Relaxed surfaces of Cs2RbSbHf3Ge3O16 (Cc)

Miller indices refer to the conventional cell with roughly a = 11.7 Å, b = 11.4 Å, c = 16.3 Å, beta = 88.3°. A slab's termination, or an adsorbate's site, needn't be the most stable one. Unless it was free, the lattice is the bulk crystal's, which may come from another functional.

A (001) slab (4 Cs, 6 Ge, 6 Hf, 32 O, 2 Rb and 2 Sb atoms), relaxed in r2SCAN with the first 24 atoms held:
52
Lattice="8.1809 0 0 -0.1635 8.1793 0 0 0 30.8362" pbc="T T F"
O 3.515 0.694 12.283
O 1.393 2.844 12.326
O 7.394 4.645 12.256
O 5.204 6.735 12.334
O 7.597 0.566 12.395
O 1.184 6.857 12.39
Ge 0.295 3.779 13.311
Ge 4.241 7.804 13.328
Cs 4.369 3.733 13.356
O 1.342 0.538 14.289
O 7.502 6.817 14.286
O 5.358 0.591 14.432
O 7.519 2.798 14.398
O 1.335 4.752 14.363
Sb 1.324 6.716 14.385
O 3.29 6.743 14.378
Hf 7.359 0.797 14.487
O 1.354 6.71 16.35
O 7.545 0.613 16.497
Ge 0.294 7.729 17.336
Rb 4.241 7.76 17.273
Cs 0.41 3.661 17.384
O 1.563 0.524 18.281
O 7.531 6.613 18.291
O 7.569 0.41 8.035
O 1.489 6.603 8.455
Ge 0.304 7.712 9.054
Cs 4.331 7.775 9.201
Rb 0.548 4.077 9.559
O 1.355 0.693 10.11
O 7.407 6.738 10.132
Hf 1.491 0.836 12.068
Hf 7.203 6.671 12.086
Hf 1.706 0.71 20.254
Hf 7.34 6.466 20.257
O 7.707 0.47 20.484
O 3.678 0.55 20.453
O 1.506 2.68 20.511
O 7.542 4.5 20.481
O 5.368 6.618 20.506
O 1.288 6.761 20.594
Ge 0.445 3.626 21.533
Ge 4.405 7.671 21.517
Cs 4.499 3.624 21.878
Hf 7.49 0.682 22.398
O 1.428 0.471 22.468
O 1.516 4.611 22.519
O 3.444 6.588 22.514
O 7.581 6.753 22.475
O 5.518 0.514 22.564
O 7.629 2.655 22.584
Sb 1.459 6.598 22.572

A (010) slab (8 Cs, 12 Ge, 12 Hf, 64 O, 4 Rb and 4 Sb atoms), relaxed in r2SCAN with the first 36 atoms held:
104
Lattice="11.6846 0 0 -0.4543 16.3191 0 0 0 28.1184" pbc="T T F"
O 11.557 1.02 12.52
O 11.326 9.176 12.529
O 8.667 1.109 12.588
O 8.442 9.253 12.594
O 2.885 1.129 12.731
O 11.39 5.012 12.664
O 2.657 9.322 12.75
O 11.162 13.181 12.655
Hf 11.43 7.013 12.853
Hf 11.211 15.176 12.851
O 7.065 7.217 13.917
O 6.84 15.384 13.922
Ge 8.73 0.059 14.011
Rb 8.7 4.004 13.98
O 4.045 7.173 13.966
Ge 8.505 8.201 14.017
Cs 8.339 12.274 14.021
O 3.813 15.306 13.962
Ge 2.889 0.041 14.101
Cs 2.724 4.114 14.097
Ge 2.661 8.218 14.107
Rb 2.631 12.163 14.139
O 9.883 7.147 14.156
O 1.225 7.224 14.196
O 9.66 15.333 14.152
O 0.996 15.376 14.202
Hf 5.596 7.016 15.267
Hf 5.361 15.173 15.266
O 8.726 1.163 15.368
O 8.5 9.288 15.388
O 2.827 1.094 15.524
O 5.547 5.021 15.463
O 2.597 9.268 15.531
O 5.32 13.171 15.454
O 5.711 1.016 15.589
O 5.488 9.179 15.599
Cs 10.335 2.853 7.889
Rb 10.119 11.018 8.115
O 10.062 7.197 8.317
O 9.817 15.348 8.32
O 1.721 7.833 8.685
O 1.472 15.985 8.664
Ge 8.628 7.209 9.405
Ge 8.391 15.353 9.423
O 2.593 0.679 9.477
Hf 0.009 7.109 9.487
O 2.383 8.847 9.501
Hf -0.23 15.255 9.481
O -0.086 5.087 9.721
O -0.317 13.23 9.71
O 8.73 0.891 9.795
O 8.521 9.065 9.787
O 11.588 1.066 9.894
O 11.369 9.234 9.903
O 10.099 3.128 11.096
O 10.02 7.279 11.076
O 9.884 11.285 11.082
O 9.785 15.435 11.074
Hf 1.612 1.217 11.166
Sb 10.064 1.172 11.189
Ge -0.092 4.119 11.17
Sb 9.839 9.331 11.2
Hf 1.387 9.385 11.181
Ge -0.309 12.28 11.174
Cs 5.715 0.191 11.336
O 1.39 3.218 11.262
O 1.036 7.293 11.296
Cs 5.489 8.336 11.332
O 1.176 11.386 11.284
O 0.801 15.446 11.282
Cs 11.558 0.176 16.787
O 7.245 3.227 16.834
O 6.87 7.287 16.836
Cs 11.33 8.351 16.783
O 6.651 15.452 16.823
Sb 4.224 1.172 16.919
Hf 7.456 1.226 16.937
Ge 5.76 4.121 16.944
Sb 3.995 9.332 16.929
O 7.005 11.377 16.856
Ge 5.523 12.278 16.949
O 4.269 3.125 17.037
O 4.169 7.276 17.045
Hf 7.227 9.376 16.952
O 4.029 11.288 17.023
O 3.95 15.438 17.043
O 5.754 1.074 18.216
O 5.518 9.225 18.225
O 2.906 0.906 18.331
O 2.661 9.051 18.323
O 5.752 5.07 18.409
O 5.529 13.247 18.398
O 8.452 0.687 18.617
Hf 5.839 7.095 18.638
O 8.209 8.839 18.641
Hf 5.624 15.268 18.631
Ge 2.775 7.193 18.695
Ge 2.558 15.368 18.713
O 7.337 15.992 19.433
O 7.542 7.826 19.454
O 4.202 7.189 19.798
O 3.993 15.357 19.801
Rb 4.504 2.858 20.003
Cs 4.266 11.013 20.23

A (10-1) slab (12 Cs, 18 Ge, 18 Hf, 96 O, 6 Rb and 6 Sb atoms), relaxed in r2SCAN with the first 70 atoms held:
156
Lattice="11.4534 0 0 0 20.3387 0 0 0 30.9544" pbc="T T F"
O 2.726 1.87 12.777
O 8.733 1.865 12.784
O 3 12.039 12.777
O 8.448 12.034 12.784
O 5.722 2.029 12.889
O 4.393 4.381 12.883
O 7.051 4.381 12.878
O 5.739 6.948 12.876
O 0.005 12.198 12.889
O 1.334 14.55 12.883
O 10.129 14.55 12.878
O 11.441 17.117 12.876
Cs 11.451 3.588 13.375
Rb 8.51 8.48 13.389
Cs 2.901 8.649 13.43
Cs 5.729 13.757 13.375
Rb 8.67 18.65 13.389
Cs 2.826 18.818 13.43
Sb 5.723 5.356 14.028
Sb 0.004 15.526 14.028
Hf 4.07 2.583 14.09
Hf 7.382 2.581 14.082
Hf 1.657 12.753 14.09
Hf 9.798 12.751 14.082
O 5.726 3.637 15.06
O 1.535 6.158 15.083
O 7.118 6.178 15.144
O 9.899 6.185 15.064
O 11.446 8.766 15.073
O 0.001 13.806 15.06
O 4.192 16.327 15.083
O 10.062 16.347 15.144
O 7.281 16.355 15.064
O 5.734 18.935 15.073
O 8.683 3.632 15.233
O 4.328 6.164 15.151
O 8.497 13.802 15.233
O 1.399 16.334 15.151
O 4.258 1.002 15.318
O 7.186 1.009 15.312
O 2.766 3.614 15.252
O 1.469 11.171 15.318
O 9.994 11.179 15.312
O 2.96 13.783 15.252
Ge 2.905 5.282 15.729
Ge 8.542 5.297 15.719
Ge 2.821 15.452 15.729
Ge 8.638 15.466 15.719
Ge 5.728 0.179 15.795
Ge 11.452 10.349 15.795
Hf 11.447 6.996 16.062
Hf 5.733 17.165 16.062
O 3.006 5.352 17.471
O 8.453 5.357 17.465
O 2.721 15.521 17.471
O 8.727 15.526 17.465
O 5.714 0.265 17.564
O 11.448 5.516 17.576
O 1.324 7.868 17.565
O 10.12 7.868 17.571
O 0.012 10.435 17.564
O 5.732 15.685 17.576
O 4.403 18.037 17.565
O 7.06 18.037 17.571
Rb 2.943 1.798 18.077
Cs 8.552 1.966 18.118
Cs 5.724 7.075 18.063
Rb 2.784 11.967 18.077
Cs 8.628 12.136 18.118
Cs 0.002 17.244 18.063
O 1.34 0.971 8.402
O 9.973 0.992 8.437
O 5.806 8.602 8.362
O 4.387 11.14 8.402
O 7.207 11.161 8.437
O 11.374 18.771 8.362
Cs 8.283 4.936 8.93
Cs 8.897 15.105 8.93
Hf 4.236 9.292 9.394
Hf 7.308 9.314 9.439
Hf 1.491 19.462 9.394
Hf 9.872 19.484 9.439
Sb 11.412 1.741 9.479
Sb 5.768 11.91 9.479
O 4.132 2.667 10.405
O 7.263 2.704 10.414
O 5.814 5.271 10.41
O 1.594 12.837 10.405
O 9.917 12.873 10.414
O 11.366 15.441 10.41
O 10.048 2.711 10.504
O 5.777 10.164 10.506
O 7.132 12.88 10.504
O 11.403 20.334 10.506
O 2.825 0.088 10.583
O 8.507 0.081 10.636
O 1.268 2.646 10.586
O 4.323 7.722 10.617
O 7.277 7.667 10.618
O 8.673 10.25 10.636
O 2.902 10.257 10.583
O 4.459 12.815 10.586
O 9.903 17.836 10.618
O 1.404 17.892 10.617
Ge 2.796 1.778 11.028
Ge 8.578 1.771 11.05
Ge 2.931 11.947 11.028
Ge 8.602 11.94 11.05
Ge 5.768 6.855 11.107
Ge 11.412 17.024 11.107
Hf 5.657 3.485 11.375
Hf 0.07 13.654 11.375
Sb -0.001 8.846 18.716
Sb 5.728 19.015 18.716
Hf 1.683 6.066 18.802
Hf 9.801 6.059 18.761
Hf 4.043 16.236 18.802
Hf 7.379 16.228 18.761
O 0.103 1.956 18.901
O 4.317 9.682 18.867
O 5.624 12.125 18.901
O 1.41 19.851 18.867
O 0.013 7.121 19.778
O 1.48 9.654 19.823
O 10.033 9.678 19.807
O 5.713 17.29 19.778
O 4.246 19.824 19.823
O 7.147 19.847 19.807
O 1.441 4.396 19.918
O 10.098 4.383 19.945
O 3.008 7.226 19.861
O 4.286 14.565 19.918
O 7.082 14.553 19.945
O 2.719 17.396 19.861
Ge 0.061 3.325 20.042
O 8.572 7.144 19.965
Ge 3.127 8.96 19.974
Ge 5.666 13.495 20.042
O 8.608 17.313 19.965
Ge 2.599 19.13 19.974
O 7.216 9.66 20.342
O 9.964 19.83 20.342
Hf 0.235 0.451 20.356
Hf 5.492 10.62 20.356
Ge 8.727 8.758 20.689
Ge 8.453 18.927 20.689
O 0.095 2.204 21.421
O 3.935 9.709 21.371
O 5.631 12.373 21.421
O 1.792 19.878 21.371
Rb 10.202 6.107 22.295
O 9.25 8.667 22.307
Rb 6.978 16.276 22.295
O 7.93 18.836 22.307
Cs 5.612 0.144 22.38
Cs 0.114 10.313 22.38
